Relaxed structures from a DFT study of interstitial V in Al3V (I4/mmm)

They can include metastable forms and reference structures, such as a clean host or a free molecule. Learned potentials proposed many of the starting structures, and made any amorphous part.

A periodic cell (Al81V28), relaxed in r2SCAN:
109
Lattice="0 -11.2342 0 -11.2342 0 0 5.6171 -5.6171 -12.3617" pbc="T T T"
Al 0.022 -11.246 -12.36
Al 3.762 -7.506 -12.36
Al 3.76 -11.244 -12.346
V 1.89 -9.374 -12.343
Al 3.771 -13.273 -10.508
Al -5.446 -11.255 -10.508
Al -5.561 -15.036 -10.345
Al -1.835 -15.002 -10.317
Al 1.864 -15.011 -10.315
Al -3.682 -13.158 -10.345
Al 0.027 -13.107 -10.296
Al -1.863 -11.248 -10.307
Al 1.9 -11.239 -10.27
Al -0.023 -9.36 -10.348
Al 3.755 -9.384 -10.27
Al -3.707 -9.348 -10.315
Al -5.611 -7.511 -10.296
Al -1.86 -7.486 -10.315
Al 1.877 -7.461 -10.348
Al -3.716 -5.649 -10.317
Al 0.002 -5.625 -10.315
Al 3.764 -5.621 -10.307
V -6.945 -11.773 -8.658
V -3.719 -11.269 -8.262
Al 1.612 -9.095 -8.301
V -7.449 -3.765 -8.262
V 0.022 -14.977 -8.242
Al -5.331 -13.387 -8.184
Al -1.839 -13.12 -8.244
Al 1.919 -13.08 -8.242
V -0.001 -11.214 -8.222
Al -5.638 -9.403 -8.242
Al -1.881 -9.363 -8.241
V -3.742 -7.506 -8.242
V 3.73 -7.484 -8.223
V -0.08 -7.404 -8.236
Al -5.598 -5.645 -8.244
Al -1.86 -5.624 -8.242
Al 1.879 -5.604 -8.241
V -3.639 -3.845 -8.249
V 3.226 -10.71 -7.827
Al -7.474 -13.099 -6.215
Al -0.012 -13.135 -6.169
Al -5.619 -11.244 -6.215
Al -1.857 -11.235 -6.178
Al -3.746 -9.376 -6.189
Al -5.583 -7.472 -6.169
Al -1.884 -7.481 -6.168
Al -7.483 -5.627 -6.178
Al -3.721 -5.624 -6.17
Al -0.003 -5.6 -6.168
Al -1.86 -3.763 -6.17
Al 1.892 -3.738 -6.189
Al -3.696 -13.123 -6.137
Al -0.038 -9.325 -6.14
Al 1.841 -7.447 -6.14
Al -5.596 -3.788 -6.137
Al 1.726 -11.228 -5.977
Al -7.49 -9.21 -5.977
V -5.609 -13.109 -4.142
Al -7.479 -11.239 -4.139
Al -3.742 -11.237 -4.125
Al -0.04 -11.243 -4.058
V -5.602 -9.353 -4.104
V -1.882 -9.363 -4.112
V -9.378 -9.341 -4.075
Al -3.736 -7.487 -4.114
Al -0.008 -7.476 -4.099
Al -7.475 -7.444 -4.058
V -9.356 -5.602 -4.112
V -5.596 -5.606 -4.11
V -1.867 -5.617 -4.103
Al -3.728 -3.756 -4.099
Al -7.481 -3.742 -4.125
Al 0.003 -3.748 -4.114
V -9.366 -1.882 -4.104
V -1.878 -1.888 -4.11
Al -1.876 -11.258 -2.061
Al -9.348 -11.248 -2.056
Al -5.608 -11.244 -2.072
Al -7.47 -9.37 -2.056
Al -3.739 -9.372 -2.072
Al 0.011 -9.371 -2.061
Al -9.347 -7.495 -2.061
Al -5.598 -7.494 -2.051
Al -1.866 -7.495 -2.067
Al -7.46 -5.608 -2.062
Al -3.729 -5.622 -2.051
Al 0.011 -5.618 -2.067
Al -1.862 -3.755 -2.051
Al -9.346 -3.745 -2.072
Al -5.602 -3.75 -2.062
Al -7.474 -1.876 -2.072
Al -3.734 -1.882 -2.061
Al 0.01 -1.886 -2.051
Al -1.861 -9.421 -0.065
Al -9.297 -5.623 -0.065
Al -9.329 -9.389 -0.024
Al -5.601 -9.379 -0.009
V -11.193 -7.525 -0.048
V -7.454 -7.503 -0.011
V -3.735 -7.513 -0.019
V -11.205 -3.749 -0.019
V -7.458 -3.744 -0.013
Al -9.339 -1.884 -0.009
Al -5.608 -1.876 -0.024
V -11.215 -0.03 -0.011
V -7.47 -0.014 -0.02
V -3.74 -0.025 -0.013

A periodic cell (Al81V28), relaxed in r2SCAN:
109
Lattice="0 -11.2342 0 -11.2342 0 0 5.6171 -5.6171 -12.3617" pbc="T T T"
Al -3.757 -14.97 -12.359
Al -0.018 -11.231 -12.359
V -1.885 -13.103 -12.342
Al -3.756 -11.233 -12.345
Al -5.784 -11.222 -10.507
Al -3.767 -9.204 -10.507
Al -5.619 -14.966 -10.295
Al -1.872 -15.016 -10.347
Al 1.864 -14.991 -10.314
Al -3.75 -13.092 -10.269
Al 0.028 -13.116 -10.346
Al 3.712 -13.129 -10.314
Al -1.896 -11.238 -10.269
Al 1.867 -11.229 -10.306
Al -0.022 -9.37 -10.295
Al 3.686 -9.319 -10.344
Al -1.859 -7.466 -10.314
Al 1.839 -7.475 -10.316
Al -5.669 -7.44 -10.344
Al -3.759 -5.621 -10.306
Al 0.003 -5.618 -10.314
Al 3.721 -5.593 -10.316
V -4.285 -10.703 -8.657
Al -1.607 -13.381 -8.3
V 3.723 -11.208 -8.261
V -3.78 -7.477 -8.261
V -7.488 -14.97 -8.241
Al -5.591 -13.074 -8.241
Al 1.885 -13.114 -8.24
V 0.005 -11.263 -8.221
Al -1.915 -9.397 -8.241
Al 1.843 -9.356 -8.243
Al -5.899 -9.089 -8.183
V -0.018 -7.5 -8.241
V 3.643 -7.398 -8.248
Al -5.632 -5.597 -8.243
Al -1.874 -5.639 -8.24
Al 1.864 -5.618 -8.241
V -3.726 -3.759 -8.221
V 0.084 -3.838 -8.235
V -3.222 -11.767 -7.826
Al -7.484 -13.101 -6.188
Al -5.61 -11.233 -6.213
Al 1.861 -11.242 -6.176
Al -3.756 -9.378 -6.213
Al 0.016 -9.342 -6.168
Al -1.888 -7.504 -6.188
Al 1.864 -7.479 -6.169
Al -7.509 -5.618 -6.169
Al -3.747 -5.615 -6.176
Al 0.007 -5.643 -6.167
Al -5.647 -3.77 -6.168
Al 1.889 -3.761 -6.167
Al 0.042 -13.151 -6.139
Al -7.534 -9.354 -6.136
Al -5.634 -7.454 -6.136
Al -1.837 -3.796 -6.139
Al -3.739 -13.266 -5.976
Al -1.722 -11.249 -5.976
Al -7.488 -11.24 -4.124
Al -3.751 -11.238 -4.137
Al 0.044 -11.234 -4.057
V -9.352 -9.355 -4.109
V -5.621 -9.367 -4.141
V -1.864 -9.36 -4.103
Al -7.501 -7.487 -4.098
Al -3.749 -7.5 -4.124
Al 0.001 -7.494 -4.113
V -9.363 -5.625 -4.102
V -5.633 -5.636 -4.109
V -1.874 -5.641 -4.111
Al -7.494 -3.755 -4.113
Al -3.755 -3.798 -4.057
Al 0.012 -3.766 -4.098
V -9.348 -1.88 -4.111
V -5.628 -1.89 -4.103
V -1.852 -1.902 -4.074
Al -9.354 -11.219 -2.06
Al -5.622 -11.233 -2.071
Al -1.882 -11.229 -2.055
Al -7.496 -9.361 -2.06
Al -3.755 -9.366 -2.071
Al -9.368 -7.487 -2.05
Al -5.628 -7.493 -2.06
Al -1.883 -7.497 -2.071
Al -7.501 -5.62 -2.05
Al -3.77 -5.635 -2.06
Al -0.007 -5.625 -2.066
Al -9.364 -3.747 -2.066
Al -1.882 -3.748 -2.06
Al -7.491 -1.871 -2.071
Al -3.76 -1.872 -2.055
Al -0.007 -1.872 -2.06
Al -0.006 -9.356 -2.05
Al -5.632 -3.748 -2.05
Al -1.933 -5.62 -0.064
Al -9.369 -1.821 -0.064
V -7.49 -11.217 -0.012
V -3.76 -11.228 -0.019
V -0.015 -11.213 -0.01
Al -5.622 -9.367 -0.023
Al -1.89 -9.359 -0.008
V -3.771 -7.499 -0.012
V -0.025 -7.493 -0.018
V -7.495 -3.729 -0.018
V -3.775 -3.739 -0.01
V -0.037 -3.717 -0.047
Al -5.629 -1.864 -0.008
Al -1.901 -1.853 -0.023

A periodic cell (Al81V28), relaxed in r2SCAN:
109
Lattice="0 -11.2342 0 -11.2342 0 0 5.6171 -5.6171 -12.3617" pbc="T T T"
V -1.776 -5.715 -12.357
V -1.856 -13.139 -12.344
Al 3.474 -10.965 -12.305
V -5.587 -5.635 -12.344
V -5.082 -13.643 -11.948
Al -1.819 -15.027 -10.261
Al 1.889 -14.977 -10.31
Al 0 -13.118 -10.299
Al 3.763 -13.109 -10.336
Al -5.616 -11.254 -10.336
Al -1.845 -11.218 -10.291
Al 1.84 -11.23 -10.258
Al -3.748 -9.38 -10.31
Al 0.003 -9.355 -10.291
Al 3.739 -9.331 -10.259
Al -5.608 -7.491 -10.299
Al -1.853 -7.519 -10.289
Al 1.864 -7.494 -10.291
Al -3.698 -5.672 -10.261
Al 0.028 -5.638 -10.289
Al 3.727 -5.646 -10.291
Al -5.6 -15.142 -10.098
Al -3.583 -13.125 -10.098
Al -5.611 -13.114 -8.26
V 3.753 -11.244 -8.263
Al -1.817 -13.11 -8.179
Al 1.885 -13.116 -8.246
V -3.725 -11.236 -8.226
V 0.021 -11.231 -8.232
Al -5.61 -9.376 -8.246
Al -1.86 -9.37 -8.235
Al 1.872 -9.363 -8.22
V -3.735 -7.516 -8.234
V 0.01 -7.501 -8.224
V 3.74 -7.512 -8.232
Al -5.616 -5.674 -8.179
Al -1.849 -5.642 -8.22
Al 1.879 -5.631 -8.235
V -7.489 -3.766 -8.226
V -3.713 -3.778 -8.196
V 0.026 -3.756 -8.234
Al -7.483 -13.109 -6.193
Al -3.743 -13.105 -6.177
Al 0.02 -13.095 -6.183
Al -5.616 -11.242 -6.193
Al -1.866 -11.232 -6.172
Al 1.878 -11.237 -6.183
Al -7.489 -9.369 -6.183
Al -3.744 -9.373 -6.194
Al 0.005 -9.363 -6.173
Al -5.63 -7.511 -6.183
Al -1.868 -7.501 -6.188
Al 1.872 -7.496 -6.173
Al -7.493 -5.625 -6.172
Al -3.743 -5.624 -6.183
Al 0.01 -5.623 -6.188
Al -5.62 -3.748 -6.177
Al -1.867 -3.748 -6.183
Al 1.882 -3.747 -6.194
Al -3.794 -7.496 -4.186
V -1.898 -5.593 -4.169
Al 0.005 -3.697 -4.186
V -9.35 -13.093 -4.134
V -5.621 -13.104 -4.141
V -1.876 -13.089 -4.132
Al -7.482 -11.243 -4.145
Al -3.751 -11.235 -4.13
Al -0.001 -11.229 -4.12
V -9.363 -9.362 -4.102
V -5.632 -9.375 -4.134
V -1.886 -9.369 -4.14
Al -7.496 -7.49 -4.12
Al 0.001 -7.492 -4.106
V -5.636 -5.615 -4.132
V 1.878 -5.605 -4.14
Al -7.49 -3.74 -4.13
Al -3.762 -3.729 -4.145
Al -2.028 -7.48 -2.267
Al -0.011 -5.463 -2.267
Al -9.35 -11.275 -2.107
Al -5.614 -11.25 -2.075
Al -1.862 -11.225 -2.055
Al -7.45 -9.375 -2.107
Al -3.766 -9.388 -2.075
Al -5.611 -7.488 -2.067
Al -7.5 -5.629 -2.055
Al -3.792 -5.578 -2.104
Al -9.338 -3.725 -2.075
Al -5.638 -3.734 -2.076
Al -1.913 -3.699 -2.104
Al -7.475 -1.877 -2.075
Al -3.757 -1.853 -2.076
Al -0.003 -1.88 -2.067
Al 0.006 -9.351 -2.03
Al -9.374 -7.497 -2.03
V -0.528 -6.962 -0.417
Al -9.085 -9.641 -0.061
V -3.732 -11.229 -0.002
Al -5.593 -9.373 0
Al -1.835 -9.332 -0.002
V -3.755 -7.467 -0.022
Al -9.393 -5.656 -0.002
Al -5.635 -5.615 -0.004
V -7.496 -3.759 -0.002
V -3.834 -3.657 -0.008
V -0.024 -3.736 -0.022
Al -9.352 -1.898 0
Al -5.614 -1.877 -0.002
Al -1.875 -1.856 -0.004
